Relaxed structures: Fm-3m CaS(100) on P31c Ge3N4(10-10)

6 cells of CaS(100) on 2 of Ge3N4(10-10), with [011] along [1-210]; the film is strained by +2.1% and −1.6% in the plane and +0.1% along its normal. The learned potential PET-MAD placed the film on the substrate, for up to three pairs of terminations. DFT then relaxed up to 6 Å on each side of the interface, with the rest of the substrate held and the rest of the film rigid, and the same atoms of each slab alone.

The interface (42 Ca, 72 Ge, 96 N and 42 S atoms), relaxed in r2SCAN+rVV10:
252
Lattice="0 8.2073 0 -11.8711 0 0 0 0 53.76" pbc="T T F"
Ge -6.013 0.799 6.955
Ge -0.078 0.799 6.955
N -10.157 1.063 7.101
N -4.222 1.063 7.101
N -9.619 4.078 7.31
N -3.684 4.078 7.31
N -11.764 7.285 7.537
N -5.828 7.285 7.537
N -7.36 1.734 7.585
N -1.425 1.734 7.585
Ge -9.124 2.467 7.65
Ge -3.189 2.467 7.65
N -8.726 6.63 7.927
N -2.79 6.63 7.927
Ge -10.057 7.738 8.197
Ge -4.122 7.738 8.197
Ge -9.059 4.948 8.773
Ge -3.124 4.948 8.773
Ge -7.123 6.827 8.759
Ge -1.187 6.827 8.759
Ge -7.186 1.698 9.498
Ge -1.251 1.698 9.498
N -7.273 5.161 9.485
N -1.338 5.161 9.485
N -8.803 2.528 9.599
N -2.868 2.528 9.599
N -10.173 0.004 9.971
N -4.238 0.004 9.971
N -11.663 2.604 10.007
N -5.728 2.604 10.007
N -7.145 8.18 10.006
N -1.21 8.18 10.006
N -10.307 5.278 10.149
N -4.372 5.278 10.149
Ge -5.962 4.372 10.486
Ge -0.026 4.372 10.486
Ge -10.144 1.727 10.552
Ge -4.208 1.727 10.552
Ge -10.12 6.816 11.134
Ge -4.184 6.816 11.134
Ge -7.14 7.851 11.778
Ge -1.205 7.851 11.778
N -11.611 6.886 12.195
N -8.644 6.915 12.212
N -5.676 6.886 12.195
N -2.708 6.915 12.212
N -6.308 4.104 12.31
N -0.373 4.104 12.31
N -10.255 1.777 12.382
N -4.32 1.777 12.382
N -7.288 1.226 12.7
N -1.352 1.226 12.7
Ge -5.936 2.436 12.989
Ge -0.001 2.436 12.989
Ge -5.936 5.526 13.414
Ge -0.001 5.526 13.414
Ge -8.904 1.423 13.575
Ge -2.968 1.423 13.575
Ge -8.904 6.54 13.999
Ge -2.968 6.54 13.999
N -10.255 5.329 14.289
N -4.32 5.329 14.289
N -7.288 5.88 14.607
N -1.352 5.88 14.607
N -9.276 0 14.679
N -3.34 0 14.679
N -11.611 2.811 14.776
N -8.644 2.782 14.793
N -5.676 2.811 14.776
N -2.708 2.782 14.793
Ge -10.109 3.767 15.247
Ge -4.173 3.767 15.247
Ge -7.141 2.712 15.856
Ge -1.206 2.712 15.856
Ge -7.141 5.831 16.439
Ge -1.206 5.831 16.439
Ge -8.904 0.245 16.463
Ge -2.968 0.245 16.463
N -7.288 1.101 16.73
N -1.352 1.101 16.73
N -10.104 4.104 17.048
N -7.136 4.104 17.048
N -4.168 4.104 17.048
N -1.201 4.104 17.048
N -8.644 6.717 17.031
N -2.708 6.717 17.031
N -11.611 6.717 17.065
N -5.676 6.717 17.065
N -10.255 1.101 17.366
N -4.32 1.101 17.366
Ge -5.936 0.245 17.633
Ge -0.001 0.245 17.633
Ge -10.109 5.831 17.657
Ge -4.173 5.831 17.657
Ge -10.109 2.712 18.24
Ge -4.173 2.712 18.24
Ge -7.141 3.767 18.849
Ge -1.206 3.767 18.849
N -11.611 2.782 19.303
N -8.644 2.811 19.32
N -5.676 2.782 19.303
N -2.708 2.811 19.32
N -6.308 0 19.417
N -0.373 0 19.417
N -10.255 5.88 19.489
N -4.32 5.88 19.489
N -7.288 5.329 19.807
N -1.352 5.329 19.807
Ge -5.936 6.54 20.097
Ge -0.001 6.54 20.097
Ge -5.936 1.423 20.522
Ge -0.001 1.423 20.522
Ge -8.904 5.526 20.682
Ge -2.968 5.526 20.682
Ge -8.904 2.436 21.107
Ge -2.968 2.436 21.107
N -10.255 1.226 21.397
N -4.32 1.226 21.397
N -7.288 1.777 21.715
N -1.352 1.777 21.715
N -9.276 4.104 21.787
N -3.34 4.104 21.787
N -11.611 6.915 21.884
N -8.644 6.886 21.901
N -5.676 6.915 21.884
N -2.708 6.886 21.901
Ge -10.107 7.853 22.32
Ge -4.174 7.864 22.362
Ge -1.219 6.809 22.944
Ge -7.151 6.825 22.955
Ge -1.238 1.744 23.542
Ge -7.137 1.754 23.559
Ge -8.927 4.372 23.587
Ge -3.026 4.361 23.616
N -7.343 5.275 23.924
N -1.434 5.281 23.954
N -7.185 0.018 24.112
N -1.238 0.003 24.085
N -8.67 2.622 24.075
N -2.763 2.606 24.118
N -10.094 8.183 24.089
N -4.168 8.179 24.155
N -11.742 2.577 24.447
Ge -10.103 1.699 24.632
N -5.808 2.52 24.598
N -10.241 5.196 24.55
N -4.322 5.17 24.637
Ge -4.163 1.682 24.789
Ge -0.112 4.868 25.204
Ge -6.096 4.876 25.253
Ge -10.101 6.837 25.331
Ge -4.193 6.828 25.419
Ge -1.222 7.741 25.842
Ge -7.152 7.786 25.887
N -11.733 6.607 26.175
N -5.848 6.593 26.212
Ge -0.174 2.384 26.364
N -10.334 1.624 26.453
Ge -6.194 2.381 26.528
N -8.793 7.149 26.584
N -2.858 7.203 26.619
N -4.381 1.658 26.67
N -1.333 1.098 26.802
N -6.701 4.053 26.753
N -0.467 4.061 26.787
N -7.392 1.08 26.944
Ge -9.177 0.635 27.404
Ge -3.02 0.682 27.469
Ca -7.634 5.586 28.288
Ca -0.095 5.642 28.461
S -9.913 0.233 29.418
S -9.846 4.14 29.519
S -2.292 0.283 29.568
S -5.903 0.165 29.779
Ca -0.084 2.305 29.765
S -2.095 4.236 29.784
Ca -4.101 6.257 29.827
Ca -7.812 2.187 29.921
S -5.975 4.242 29.938
Ca -4.128 2.337 30.009
S -0.025 2.196 32.51
Ca -9.923 4.389 32.456
Ca -6.012 0.128 32.586
S -7.996 2.22 32.624
Ca -1.98 4.334 32.591
S -3.977 6.348 32.612
S -0.052 6.392 32.574
Ca -9.915 0.112 32.651
Ca -2.024 0.169 32.675
S -3.989 2.237 32.689
Ca -6.036 4.342 32.68
S -7.977 6.354 32.678
S -9.938 0.189 35.449
S -5.981 0.189 35.449
S -2.024 0.189 35.449
Ca -7.96 2.241 35.449
Ca -4.003 2.241 35.449
Ca -0.046 2.241 35.449
S -9.938 4.293 35.449
S -5.981 4.293 35.449
S -2.024 4.293 35.449
Ca -7.96 6.344 35.449
Ca -4.003 6.344 35.449
Ca -0.046 6.344 35.449
Ca -9.938 0.189 38.294
Ca -5.981 0.189 38.294
Ca -2.024 0.189 38.294
S -7.96 2.241 38.294
S -4.003 2.241 38.294
S -0.046 2.241 38.294
Ca -9.938 4.293 38.294
Ca -5.981 4.293 38.294
Ca -2.024 4.293 38.294
S -7.96 6.344 38.294
S -4.003 6.344 38.294
S -0.046 6.344 38.294
S -9.938 0.189 41.14
S -5.981 0.189 41.14
S -2.024 0.189 41.14
Ca -7.96 2.241 41.14
Ca -4.003 2.241 41.14
Ca -0.046 2.241 41.14
S -9.938 4.293 41.14
S -5.981 4.293 41.14
S -2.024 4.293 41.14
Ca -7.96 6.344 41.14
Ca -4.003 6.344 41.14
Ca -0.046 6.344 41.14
Ca -9.936 0.188 43.994
Ca -5.979 0.188 43.994
Ca -2.022 0.188 43.994
S -7.959 2.24 43.959
S -4.002 2.24 43.959
S -0.045 2.24 43.959
Ca -9.936 4.292 43.994
Ca -5.979 4.292 43.994
Ca -2.022 4.292 43.994
S -7.959 6.344 43.959
S -4.002 6.344 43.959
S -0.045 6.344 43.959
Ca -7.956 2.238 46.748
Ca -3.999 2.238 46.748
Ca -0.042 2.238 46.748
Ca -7.956 6.342 46.748
Ca -3.999 6.342 46.748
Ca -0.042 6.342 46.748
S -9.935 0.187 46.83
S -5.978 0.187 46.83
S -2.021 0.187 46.83
S -9.935 4.291 46.83
S -5.978 4.291 46.83
S -2.021 4.291 46.83

The strained slab of Fm-3m CaS(100) alone (42 Ca and 42 S atoms), relaxed in r2SCAN+rVV10:
84
Lattice="0 8.2073 0 -11.8711 0 0 0 0 30.24" pbc="T T F"
S -9.931 0.224 6.582
S -5.974 0.224 6.582
S -2.017 0.224 6.582
S -9.931 4.327 6.582
S -5.974 4.327 6.582
S -2.017 4.327 6.582
Ca -7.952 2.275 6.675
Ca -3.995 2.275 6.675
Ca -0.038 2.275 6.675
Ca -7.952 6.379 6.675
Ca -3.995 6.379 6.675
Ca -0.038 6.379 6.675
Ca -9.931 0.224 9.427
Ca -5.974 0.224 9.427
Ca -2.017 0.224 9.427
S -7.953 2.276 9.449
S -3.996 2.276 9.449
S -0.039 2.276 9.449
Ca -9.931 4.328 9.427
Ca -5.974 4.328 9.427
Ca -2.017 4.328 9.427
S -7.953 6.38 9.449
S -3.996 6.38 9.449
S -0.039 6.38 9.449
S -9.932 0.225 12.274
S -5.975 0.225 12.274
S -2.018 0.225 12.274
Ca -7.953 2.277 12.274
Ca -3.996 2.277 12.274
Ca -0.039 2.277 12.274
S -9.932 4.329 12.274
S -5.975 4.329 12.274
S -2.018 4.329 12.274
Ca -7.953 6.381 12.274
Ca -3.996 6.381 12.274
Ca -0.039 6.381 12.274
Ca -9.932 0.225 15.12
Ca -5.975 0.225 15.12
Ca -2.018 0.225 15.12
S -7.953 2.277 15.12
S -3.996 2.277 15.12
S -0.039 2.277 15.12
Ca -9.932 4.329 15.12
Ca -5.975 4.329 15.12
Ca -2.018 4.329 15.12
S -7.953 6.381 15.12
S -3.996 6.381 15.12
S -0.039 6.381 15.12
S -9.932 0.225 17.966
S -5.975 0.225 17.966
S -2.018 0.225 17.966
Ca -7.953 2.277 17.966
Ca -3.996 2.277 17.966
Ca -0.039 2.277 17.966
S -9.932 4.329 17.966
S -5.975 4.329 17.966
S -2.018 4.329 17.966
Ca -7.953 6.381 17.966
Ca -3.996 6.381 17.966
Ca -0.039 6.381 17.966
Ca -9.93 0.225 20.82
Ca -5.973 0.225 20.82
Ca -2.016 0.225 20.82
S -7.953 2.276 20.785
S -3.996 2.276 20.785
S -0.039 2.276 20.785
Ca -9.93 4.328 20.82
Ca -5.973 4.328 20.82
Ca -2.016 4.328 20.82
S -7.953 6.38 20.785
S -3.996 6.38 20.785
S -0.039 6.38 20.785
Ca -7.95 2.274 23.574
Ca -3.993 2.274 23.574
Ca -0.036 2.274 23.574
Ca -7.95 6.378 23.574
Ca -3.993 6.378 23.574
Ca -0.036 6.378 23.574
S -9.929 0.224 23.656
S -5.972 0.224 23.656
S -2.015 0.224 23.656
S -9.929 4.327 23.656
S -5.972 4.327 23.656
S -2.015 4.327 23.656
